Relaxed structures: I-42d AgGaTe2(103) on P63/mmc MoSe2(0001)

1 cell of AgGaTe2(103) on 8 of MoSe2(0001), with [010] along [11-20]; the film is strained by +4.8% and +2.0% in the plane and −3.5% along its normal. The learned potential PET-MAD placed the film on the substrate, for up to three pairs of terminations. DFT then relaxed up to 6 Å on each side of the interface, with the rest of the substrate held and the rest of the film rigid, and the same atoms of each slab alone.

The strained slab of I-42d AgGaTe2(103) alone (14 Ag, 14 Ga and 28 Te atoms), relaxed in r2SCAN+rVV10:
56
Lattice="-6.6199 0 0 3.31 -11.466 0 0 0 35.84" pbc="T T F"
Te -5.513 -3.061 6.599
Te 0.816 -7.618 7.243
Ag -0.722 -1.423 7.565
Ag -0.253 -5.146 7.787
Ga -0.49 -9.303 8.524
Te -2.934 -0.304 8.511
Ga -4.359 -2.596 8.83
Te -2.603 -4.599 9.248
Ag -4.419 -6.77 9.517
Te -2.539 -8.991 10.08
Ag 2.449 -11.317 10.402
Te -5.923 -2.12 10.918
Ga -1 -4.14 11.286
Te 0.525 -6.272 11.731
Ga -0.944 -8.459 12.165
Te 0.687 -10.534 12.579
Ag -4.201 -1.352 12.993
Te -2.495 -3.55 13.372
Ag -4.205 -5.747 13.743
Te -2.63 -8.032 14.161
Ga 2.366 -10.113 14.584
Te -6.095 -0.832 15.007
Ga -0.944 -3.019 15.44
Te 0.687 -5.095 15.855
Ag -0.891 -7.378 16.268
Te 0.815 -9.576 16.647
Ag -4.205 -0.307 17.018
Te -2.63 -2.592 17.436
Ga -4.254 -4.673 17.859
Te -2.785 -6.858 18.282
Ga 2.366 -9.045 18.715
Te -2.623 -11.121 19.13
Ag -0.891 -1.939 19.543
Te 0.815 -4.136 19.922
Ag -0.895 -6.333 20.293
Te 0.68 -8.618 20.711
Ga -0.944 -10.699 21.134
Te -2.785 -1.418 21.557
Ga -4.254 -3.605 21.99
Te -2.623 -5.681 22.405
Ag -4.201 -7.965 22.818
Te -2.495 -10.162 23.197
Ag -0.895 -0.894 23.568
Te 0.701 -3.165 24.014
Ga -0.98 -5.211 24.414
Te 0.554 -7.36 24.822
Ga -0.967 -9.463 25.259
Te -2.727 -0.184 25.637
Ag -4.189 -2.527 26.185
Te -2.489 -4.726 26.522
Ga 2.75 -11.36 26.997
Ag -4.409 -6.966 27.052
Te -2.591 -9.14 27.304
Ga -0.38 -4.257 27.982
Te -6.031 -1.838 28.252
Te 0.961 -5.881 29.256

The interface (14 Ag, 14 Ga, 32 Mo, 64 Se and 28 Te atoms), relaxed in r2SCAN+rVV10:
152
Lattice="-6.6199 0 0 3.31 -11.466 0 0 0 61.44" pbc="T T F"
Se -1.65 -10.511 6.568
Se 1.66 -10.511 6.568
Se -3.305 -7.644 6.568
Se 0.005 -7.644 6.568
Se -4.96 -4.778 6.568
Se -1.65 -4.778 6.568
Se -3.305 -1.911 6.568
Se 0.005 -1.911 6.568
Mo -3.307 -9.556 8.222
Mo 0.003 -9.556 8.222
Mo -1.652 -6.689 8.222
Mo 1.658 -6.689 8.222
Mo -3.307 -3.823 8.222
Mo 0.003 -3.823 8.222
Mo -4.962 -0.956 8.222
Mo -1.652 -0.956 8.222
Se -1.653 -10.512 9.871
Se 1.657 -10.512 9.871
Se -3.307 -7.646 9.871
Se 0.002 -7.646 9.871
Se -4.962 -4.779 9.871
Se -1.653 -4.779 9.871
Se -3.307 -1.913 9.871
Se 0.002 -1.913 9.871
Se -3.31 -9.555 13.156
Se 0 -9.555 13.156
Se -1.655 -6.688 13.156
Se 1.655 -6.688 13.156
Se -3.31 -3.822 13.156
Se 0 -3.822 13.156
Se -4.965 -0.956 13.156
Se -1.655 -0.956 13.156
Mo -1.655 -10.51 14.815
Mo 1.655 -10.51 14.815
Mo -3.31 -7.644 14.815
Mo 0 -7.644 14.815
Mo -4.965 -4.777 14.815
Mo -1.655 -4.777 14.815
Mo -3.31 -1.911 14.815
Mo 0 -1.911 14.815
Se -3.31 -9.555 16.475
Se 0 -9.555 16.475
Se -1.655 -6.688 16.475
Se 1.655 -6.688 16.475
Se -3.31 -3.822 16.475
Se 0 -3.822 16.475
Se -4.965 -0.956 16.475
Se -1.655 -0.956 16.475
Se -1.655 -10.51 19.719
Se 1.655 -10.51 19.719
Se -3.31 -7.644 19.719
Se 0 -7.644 19.719
Se -4.965 -4.777 19.719
Se -1.655 -4.777 19.719
Se -3.31 -1.911 19.719
Se 0 -1.911 19.719
Mo -3.31 -9.555 21.378
Mo 0 -9.555 21.378
Mo -1.655 -6.688 21.378
Mo 1.655 -6.688 21.378
Mo -3.31 -3.822 21.378
Mo 0 -3.822 21.378
Mo -4.965 -0.956 21.378
Mo -1.655 -0.956 21.378
Se -1.655 -10.51 23.038
Se 1.655 -10.51 23.038
Se -3.31 -7.644 23.038
Se 0 -7.644 23.038
Se -4.965 -4.777 23.038
Se -1.655 -4.777 23.038
Se -3.31 -1.911 23.038
Se 0 -1.911 23.038
Se -3.268 -9.556 26.304
Se 0.045 -9.552 26.297
Se -1.615 -6.685 26.29
Se 1.704 -6.686 26.288
Se -3.265 -3.816 26.291
Se 0.046 -3.828 26.283
Se -4.913 -0.945 26.283
Se -1.612 -0.945 26.286
Mo 0.046 -7.631 27.942
Mo -4.918 -4.774 27.947
Mo -1.611 -4.772 27.947
Mo -3.263 -1.905 27.946
Mo 0.051 -1.913 27.926
Mo -1.609 -10.51 27.955
Mo 1.697 -10.509 27.962
Mo -3.266 -7.642 27.952
Se -3.263 -9.553 29.62
Se 0.041 -9.533 29.603
Se -1.612 -6.681 29.604
Se 1.703 -6.681 29.603
Se -3.264 -3.815 29.607
Se 0.046 -3.815 29.601
Se -4.927 -0.962 29.602
Se -1.591 -0.973 29.59
Te -2.855 -0.069 32.587
Te 0.188 -7.273 33.162
Ga -0.743 -9.668 33.632
Te 0.481 -3.138 34.06
Ga -0.907 -5.299 34.406
Ag -1.169 -0.965 34.587
Te -2.903 -10.052 35.026
Ag 1.98 -7.857 35.251
Te -3.042 -5.588 35.805
Ga -4.616 -3.418 36.207
Te -3.119 -1.314 36.669
Ga -1.329 -10.623 37.065
Te 0.35 -8.586 37.47
Ag -1.231 -6.322 37.891
Te 0.476 -4.124 38.27
Ag -1.235 -1.927 38.641
Te -2.97 -11.108 39.059
Ga 2.026 -9.028 39.482
Te -3.125 -6.842 39.905
Ga -4.593 -4.656 40.338
Te -2.963 -2.58 40.753
Ag -4.541 -0.296 41.166
Te 0.476 -9.564 41.545
Ag -1.235 -7.367 41.916
Te 0.34 -5.082 42.334
Ga -1.283 -3.002 42.758
Te 0.185 -0.816 43.18
Ga 2.027 -10.096 43.613
Te -2.963 -8.02 44.028
Ag -4.541 -5.736 44.442
Te -2.834 -3.538 44.82
Ag -4.545 -1.341 45.192
Te 0.34 -10.522 45.609
Ga -1.283 -8.442 46.033
Te 0.185 -6.256 46.455
Ga -1.283 -4.07 46.888
Te 0.347 -1.994 47.303
Ag 2.079 -11.176 47.717
Te -2.834 -8.978 48.096
Ag -4.545 -6.781 48.467
Te -2.97 -4.496 48.884
Ga -4.593 -2.416 49.308
Te -3.125 -0.23 49.73
Ga -1.333 -9.565 50.175
Te 0.364 -7.546 50.544
Ag -1.16 -5.26 51.011
Te 0.423 -2.945 51.382
Ag -1.424 -0.749 51.934
Te -2.959 -10.015 52.198
Ga 1.932 -8.001 52.636
Te -3.236 -5.724 52.885
Ga -4.161 -3.263 52.97
Ag -0.634 -10.553 53.69
Ag -1.081 -6.904 53.92
Te -2.836 -1.569 54.233
Te 0.805 -8.492 54.882

The strained slab of I-42d AgGaTe2(103) alone (14 Ag, 14 Ga and 28 Te atoms), relaxed in r2SCAN+rVV10:
56
Lattice="-6.6199 0 0 3.31 -11.466 0 0 0 35.84" pbc="T T F"
Te 0.675 -11.269 6.587
Te 0.248 -7.227 7.604
Ga -0.663 -9.67 7.873
Te 0.374 -3.068 8.526
Ag -1.426 -0.877 8.801
Ga -0.893 -5.295 8.858
Te -2.795 -10.117 9.318
Ag 2.083 -7.939 9.642
Te -3.062 -5.583 10.193
Ga -4.62 -3.395 10.58
Te -3.096 -1.298 11.025
Ga -1.308 -10.611 11.431
Te 0.377 -8.573 11.831
Ag -1.216 -6.301 12.265
Te 0.49 -4.104 12.643
Ag -1.22 -1.906 13.015
Te -2.955 -11.088 13.432
Ga 2.041 -9.007 13.856
Te -3.11 -6.822 14.278
Ga -4.579 -4.635 14.711
Te -2.948 -2.559 15.126
Ag -4.526 -0.275 15.54
Te 0.49 -9.543 15.918
Ag -1.22 -7.346 16.29
Te 0.355 -5.062 16.707
Ga -1.269 -2.981 17.131
Te 0.2 -0.795 17.553
Ga 2.041 -10.075 17.986
Te -2.948 -7.999 18.401
Ag -4.526 -5.715 18.815
Te -2.82 -3.517 19.194
Ag -4.53 -1.32 19.565
Te 0.355 -10.502 19.983
Ga -1.269 -8.421 20.406
Te 0.2 -6.235 20.829
Ga -1.269 -4.049 21.262
Te 0.362 -1.973 21.677
Ag 2.094 -11.155 22.09
Te -2.82 -8.957 22.469
Ag -4.53 -6.76 22.84
Te -2.955 -4.476 23.258
Ga -4.579 -2.395 23.681
Te -3.11 -0.209 24.104
Ga -1.319 -9.544 24.548
Te 0.378 -7.525 24.918
Ag -1.146 -5.239 25.384
Te 0.437 -2.924 25.756
Ag -1.409 -0.728 26.308
Te -2.945 -9.995 26.572
Ga 1.946 -7.98 27.009
Te -3.222 -5.703 27.258
Ga -4.147 -3.242 27.343
Ag -0.619 -10.532 28.063
Ag -1.066 -6.883 28.294
Te -2.821 -1.549 28.606
Te 0.819 -8.471 29.255
